Relaxed structures: P-3m1 MgCl2(0001) on Fd-3m Si(110)

11 cells of MgCl2(0001) on 6 of Si(110), with [14-50] along [1-1-1]; the film is strained by +3.5% and −2.9% in the plane and −0.1% along its normal. The learned potential PET-MAD placed the film on the substrate, for up to three pairs of terminations. DFT then relaxed up to 6 Å on each side of the interface, with the rest of the substrate held and the rest of the film rigid, and the same atoms of each slab alone.

The interface (88 Cl, 12 H, 44 Mg and 144 Si atoms), relaxed in r2SCAN+rVV10:
288
Lattice="7.6806 5.431 0 -7.6806 10.862 0 0 0 60.48" pbc="T T F"
H 0.008 2.223 7.309
H -1.909 4.58 7.309
H 1.932 4.58 7.309
H 5.772 4.58 7.309
H -3.832 7.654 7.309
H 0.008 7.654 7.309
H 3.848 7.654 7.309
H -5.749 10.012 7.309
H -1.909 10.011 7.309
H 1.932 10.011 7.309
H -3.832 13.085 7.309
H 0.008 13.085 7.309
Si 0.008 1.355 8.526
Si -1.913 5.451 8.525
Si 1.927 5.451 8.525
Si 5.768 5.451 8.525
Si -3.832 6.786 8.526
Si 0.008 6.786 8.526
Si 3.849 6.786 8.526
Si -5.753 10.882 8.525
Si -1.913 10.882 8.525
Si 1.928 10.882 8.525
Si -3.832 12.217 8.526
Si 0.008 12.217 8.526
Si 0.006 2.723 10.425
Si 3.846 2.723 10.425
Si -1.913 4.077 10.424
Si 1.927 4.077 10.424
Si 5.767 4.077 10.424
Si -3.834 8.154 10.425
Si 0.006 8.154 10.425
Si 3.846 8.154 10.425
Si -5.754 9.508 10.424
Si -1.914 9.508 10.424
Si 1.927 9.508 10.424
Si 0.006 13.585 10.425
Si 0.004 1.359 12.338
Si -1.918 5.435 12.339
Si 1.922 5.435 12.339
Si 5.763 5.435 12.339
Si -3.836 6.79 12.338
Si 0.004 6.79 12.338
Si 3.844 6.79 12.338
Si -5.758 10.866 12.339
Si -1.918 10.866 12.339
Si 1.922 10.866 12.339
Si -3.836 12.221 12.338
Si 0.004 12.221 12.338
Si 0 2.716 14.252
Si 3.84 2.716 14.252
Si -1.92 4.073 14.252
Si 1.92 4.073 14.252
Si 5.76 4.073 14.252
Si -3.84 8.147 14.252
Si 0 8.146 14.252
Si 3.84 8.146 14.252
Si -5.76 9.504 14.252
Si -1.92 9.504 14.252
Si 1.92 9.504 14.252
Si 0 13.578 14.252
Si 0 1.358 16.172
Si -1.92 5.431 16.172
Si 1.92 5.431 16.172
Si 5.76 5.431 16.172
Si -3.84 6.789 16.172
Si 0 6.789 16.172
Si 3.84 6.789 16.172
Si -5.76 10.862 16.172
Si -1.92 10.862 16.172
Si 1.92 10.862 16.172
Si -3.84 12.22 16.172
Si 0 12.22 16.172
Si 0 2.716 18.092
Si 3.84 2.715 18.092
Si -1.92 4.073 18.092
Si 1.92 4.073 18.092
Si 5.76 4.073 18.092
Si -3.84 8.147 18.092
Si 0 8.146 18.092
Si 3.84 8.146 18.092
Si -5.76 9.504 18.092
Si -1.92 9.504 18.092
Si 1.92 9.504 18.092
Si 0 13.578 18.092
Si 0 1.358 20.013
Si -1.92 5.431 20.013
Si 1.92 5.431 20.013
Si 5.76 5.431 20.013
Si -3.84 6.789 20.013
Si 0 6.789 20.013
Si 3.84 6.789 20.013
Si -5.76 10.862 20.013
Si -1.92 10.862 20.013
Si 1.92 10.862 20.013
Si -3.84 12.22 20.013
Si 0 12.22 20.013
Si 0 2.716 21.933
Si 3.84 2.715 21.933
Si -1.92 4.073 21.933
Si 1.92 4.073 21.933
Si 5.76 4.073 21.933
Si -3.84 8.147 21.933
Si 0 8.146 21.933
Si 3.84 8.146 21.933
Si -5.76 9.504 21.933
Si -1.92 9.504 21.933
Si 1.92 9.504 21.933
Si 0 13.578 21.933
Si 0 1.358 23.853
Si -1.92 5.431 23.853
Si 1.92 5.431 23.853
Si 5.76 5.431 23.853
Si -3.84 6.789 23.853
Si 0 6.789 23.853
Si 3.84 6.789 23.853
Si -5.76 10.862 23.853
Si -1.92 10.862 23.853
Si 1.92 10.862 23.853
Si -3.84 12.22 23.853
Si 0 12.22 23.853
Si -0.004 2.714 25.789
Si -1.915 4.097 25.797
Si 1.929 4.07 25.769
Si -3.85 8.131 25.788
Si 0.007 8.152 25.769
Si 3.851 8.168 25.758
Si -5.766 9.498 25.773
Si -1.936 9.491 25.766
Si 1.927 9.518 25.786
Si -3.844 13.57 25.78
Si 0 13.55 25.798
Si -1.922 14.918 25.77
Si -0.011 1.293 27.702
Si 5.733 5.428 27.71
Si 1.971 5.476 27.675
Si 0.002 6.734 27.671
Si 3.862 6.835 27.713
Si 1.929 10.821 27.744
Si -5.731 10.871 27.712
Si -1.958 10.917 27.661
Si 0.007 12.204 27.738
Si -1.933 5.397 27.764
Si -3.846 6.832 27.755
Si -3.87 12.299 27.752
Si -5.716 9.046 29.146
Si -1.933 14.462 29.132
Si -0.107 3.06 29.192
Si 2.069 3.731 29.188
Si 0.126 8.499 29.167
Si 3.842 8.65 29.169
Si -2.065 9.16 29.158
Si 0.015 13.376 29.793
Si -1.933 4.341 29.902
Si -3.864 7.865 29.926
Si 1.941 9.793 29.908
Si -3.801 13.309 29.907
Cl -1.297 2.556 33.047
Cl 4.289 5.043 33.009
Cl 0.791 5.54 33.005
Cl -0.601 9 33.037
Cl 0.104 15.426 33.04
Cl 2.173 2.076 33.058
Cl -2.701 6.05 33.078
Cl 2.908 8.488 33.062
Cl -4.091 9.52 33.07
Cl 1.509 11.974 33.075
Cl -1.99 12.444 33.056
Mg 0.32 1.253 34.438
Mg 2.41 4.217 34.386
Mg -1.078 4.715 34.398
Mg 4.515 7.171 34.424
Mg 1.021 7.67 34.403
Mg -2.468 8.175 34.428
Mg -5.96 8.665 34.429
Mg 3.119 10.648 34.433
Mg -0.365 11.137 34.42
Mg -3.864 11.634 34.43
Mg -1.771 14.579 34.394
Cl 4.033 2.911 35.77
Cl 0.541 3.404 35.773
Cl 6.123 5.843 35.781
Cl 2.637 6.332 35.767
Cl -0.835 6.845 35.778
Cl -4.336 7.355 35.807
Cl 4.743 9.307 35.785
Cl 1.247 9.799 35.782
Cl -2.234 10.306 35.792
Cl -5.739 10.801 35.799
Cl -0.157 13.278 35.789
Cl 2.117 2.014 38.869
Cl -1.375 2.508 38.869
Cl 4.211 4.977 38.869
Cl 0.72 5.47 38.869
Cl -2.771 5.964 38.869
Cl 2.815 8.433 38.869
Cl -0.676 8.927 38.869
Cl -4.168 9.42 38.869
Cl 1.418 11.889 38.869
Cl -2.073 12.383 38.869
Cl 0.022 15.345 38.869
Mg 0.249 1.189 40.233
Mg 2.344 4.151 40.233
Mg -1.148 4.645 40.233
Mg 4.438 7.113 40.233
Mg 0.947 7.607 40.233
Mg -2.544 8.101 40.233
Mg -6.035 8.595 40.233
Mg 3.042 10.569 40.233
Mg -0.449 11.063 40.233
Mg -3.94 11.557 40.233
Mg -1.846 14.519 40.233
Cl 3.966 2.83 41.596
Cl 0.475 3.324 41.596
Cl 6.061 5.793 41.596
Cl 2.57 6.286 41.596
Cl -0.922 6.78 41.596
Cl -4.413 7.274 41.596
Cl 4.664 9.248 41.596
Cl 1.173 9.742 41.596
Cl -2.318 10.236 41.596
Cl -5.809 10.73 41.596
Cl -0.223 13.198 41.596
Cl 2.117 2.014 44.71
Cl -1.375 2.508 44.71
Cl 4.211 4.977 44.71
Cl 0.72 5.47 44.71
Cl -2.771 5.964 44.71
Cl 2.815 8.433 44.71
Cl -0.676 8.927 44.71
Cl -4.168 9.42 44.71
Cl 1.418 11.889 44.71
Cl -2.073 12.383 44.71
Cl 0.022 15.345 44.71
Mg 0.249 1.189 46.074
Mg 2.344 4.151 46.074
Mg -1.148 4.645 46.074
Mg 4.438 7.113 46.074
Mg 0.947 7.607 46.074
Mg -2.544 8.101 46.074
Mg -6.035 8.595 46.074
Mg 3.042 10.569 46.074
Mg -0.449 11.063 46.074
Mg -3.94 11.557 46.074
Mg -1.846 14.519 46.074
Cl 3.966 2.83 47.437
Cl 0.475 3.324 47.437
Cl 6.061 5.793 47.437
Cl 2.57 6.286 47.437
Cl -0.922 6.78 47.437
Cl -4.413 7.274 47.437
Cl 4.664 9.248 47.437
Cl 1.173 9.742 47.437
Cl -2.318 10.236 47.437
Cl -5.809 10.73 47.437
Cl -0.223 13.198 47.437
Cl 2.047 1.95 50.505
Cl -1.444 2.444 50.505
Cl 4.142 4.912 50.505
Cl 0.651 5.406 50.505
Cl -2.841 5.9 50.505
Cl 2.745 8.368 50.505
Cl -0.746 8.862 50.505
Cl -4.237 9.356 50.505
Cl 1.349 11.824 50.505
Cl -2.142 12.318 50.505
Cl -0.048 15.28 50.505
Mg 0.175 1.122 51.867
Mg 2.27 4.085 51.867
Mg -1.221 4.578 51.867
Mg 4.365 7.047 51.867
Mg 0.873 7.541 51.867
Mg -2.618 8.034 51.867
Mg 2.968 10.503 51.867
Mg -0.523 10.997 51.867
Mg -4.014 11.49 51.867
Mg 1.572 13.959 51.867
Mg -1.92 14.453 51.867
Cl 3.891 2.761 53.236
Cl 0.4 3.255 53.236
Cl 5.985 5.724 53.236
Cl 2.494 6.218 53.236
Cl -0.997 6.711 53.236
Cl -4.488 7.205 53.236
Cl 4.589 9.18 53.236
Cl 1.098 9.674 53.236
Cl -2.393 10.167 53.236
Cl -5.885 10.661 53.236
Cl -0.299 13.13 53.236

The strained slab of P-3m1 MgCl2(0001) alone (88 Cl and 44 Mg atoms), relaxed in r2SCAN+rVV10:
132
Lattice="7.6806 5.431 0 -7.6806 10.862 0 0 0 33.6" pbc="T T F"
Cl 2.207 2.092 6.708
Cl -1.284 2.586 6.708
Cl 4.302 5.056 6.71
Cl 0.812 5.549 6.709
Cl -2.681 6.042 6.71
Cl 2.905 8.511 6.708
Cl -0.586 9.004 6.71
Cl -4.077 9.498 6.709
Cl 1.509 11.967 6.709
Cl -1.983 12.461 6.71
Cl 0.112 15.424 6.708
Mg 0.335 1.267 8.082
Mg 2.43 4.229 8.082
Mg -1.061 4.723 8.082
Mg 4.525 7.193 8.082
Mg 1.033 7.685 8.082
Mg -2.459 8.179 8.083
Mg -5.95 8.674 8.082
Mg 3.128 10.647 8.082
Mg -0.364 11.141 8.082
Mg -3.856 11.635 8.082
Mg -1.76 14.598 8.082
Cl 4.051 2.904 9.445
Cl 0.561 3.398 9.443
Cl 6.146 5.867 9.443
Cl 2.654 6.36 9.444
Cl -0.836 6.854 9.443
Cl -4.33 7.347 9.444
Cl 4.749 9.323 9.445
Cl 1.258 9.816 9.444
Cl -2.234 10.309 9.444
Cl -5.726 10.804 9.444
Cl -0.138 13.272 9.444
Cl 2.134 2.015 12.525
Cl -1.357 2.509 12.525
Cl 4.229 4.978 12.525
Cl 0.738 5.471 12.525
Cl -2.754 5.965 12.525
Cl 2.832 8.434 12.525
Cl -0.659 8.927 12.525
Cl -4.15 9.421 12.525
Cl 1.436 11.89 12.525
Cl -2.055 12.383 12.525
Cl 0.039 15.346 12.525
Mg 0.266 1.189 13.889
Mg 2.361 4.152 13.889
Mg -1.13 4.646 13.889
Mg 4.456 7.114 13.889
Mg 0.965 7.608 13.889
Mg -2.527 8.102 13.889
Mg -6.018 8.595 13.889
Mg 3.059 10.57 13.889
Mg -0.432 11.064 13.889
Mg -3.923 11.558 13.889
Mg -1.828 14.52 13.889
Cl 3.983 2.831 15.252
Cl 0.492 3.325 15.252
Cl 6.078 5.793 15.252
Cl 2.587 6.287 15.252
Cl -0.904 6.781 15.252
Cl -4.396 7.274 15.252
Cl 4.682 9.249 15.252
Cl 1.19 9.743 15.252
Cl -2.301 10.237 15.252
Cl -5.792 10.73 15.252
Cl -0.206 13.199 15.252
Cl 2.134 2.015 18.366
Cl -1.357 2.509 18.366
Cl 4.229 4.978 18.366
Cl 0.738 5.471 18.366
Cl -2.754 5.965 18.366
Cl 2.832 8.434 18.366
Cl -0.659 8.927 18.366
Cl -4.15 9.421 18.366
Cl 1.436 11.89 18.366
Cl -2.055 12.383 18.366
Cl 0.039 15.346 18.366
Mg 0.266 1.189 19.73
Mg 2.361 4.152 19.73
Mg -1.13 4.646 19.73
Mg 4.456 7.114 19.73
Mg 0.965 7.608 19.73
Mg -2.527 8.102 19.73
Mg -6.018 8.595 19.73
Mg 3.059 10.57 19.73
Mg -0.432 11.064 19.73
Mg -3.923 11.558 19.73
Mg -1.828 14.52 19.73
Cl 3.983 2.831 21.093
Cl 0.492 3.325 21.093
Cl 6.078 5.793 21.093
Cl 2.587 6.287 21.093
Cl -0.904 6.781 21.093
Cl -4.396 7.274 21.093
Cl 4.682 9.249 21.093
Cl 1.19 9.743 21.093
Cl -2.301 10.237 21.093
Cl -5.792 10.73 21.093
Cl -0.206 13.199 21.093
Cl 2.064 1.951 24.161
Cl -1.427 2.444 24.161
Cl 4.159 4.913 24.161
Cl 0.668 5.407 24.161
Cl -2.823 5.901 24.161
Cl 2.763 8.369 24.161
Cl -0.729 8.863 24.161
Cl -4.22 9.357 24.161
Cl 1.366 11.825 24.161
Cl -2.125 12.319 24.161
Cl -0.03 15.281 24.161
Mg 0.193 1.123 25.523
Mg 2.287 4.085 25.523
Mg -1.204 4.579 25.523
Mg 4.382 7.048 25.523
Mg 0.891 7.541 25.523
Mg -2.601 8.035 25.523
Mg 2.985 10.504 25.523
Mg -0.506 10.997 25.523
Mg -3.997 11.491 25.523
Mg 1.589 13.96 25.523
Mg -1.902 14.454 25.523
Cl 3.908 2.762 26.892
Cl 0.417 3.256 26.892
Cl 6.003 5.725 26.892
Cl 2.512 6.218 26.892
Cl -0.98 6.712 26.892
Cl -4.471 7.206 26.892
Cl 4.606 9.181 26.892
Cl 1.115 9.674 26.892
Cl -2.376 10.168 26.892
Cl -5.867 10.662 26.892
Cl -0.281 13.131 26.892
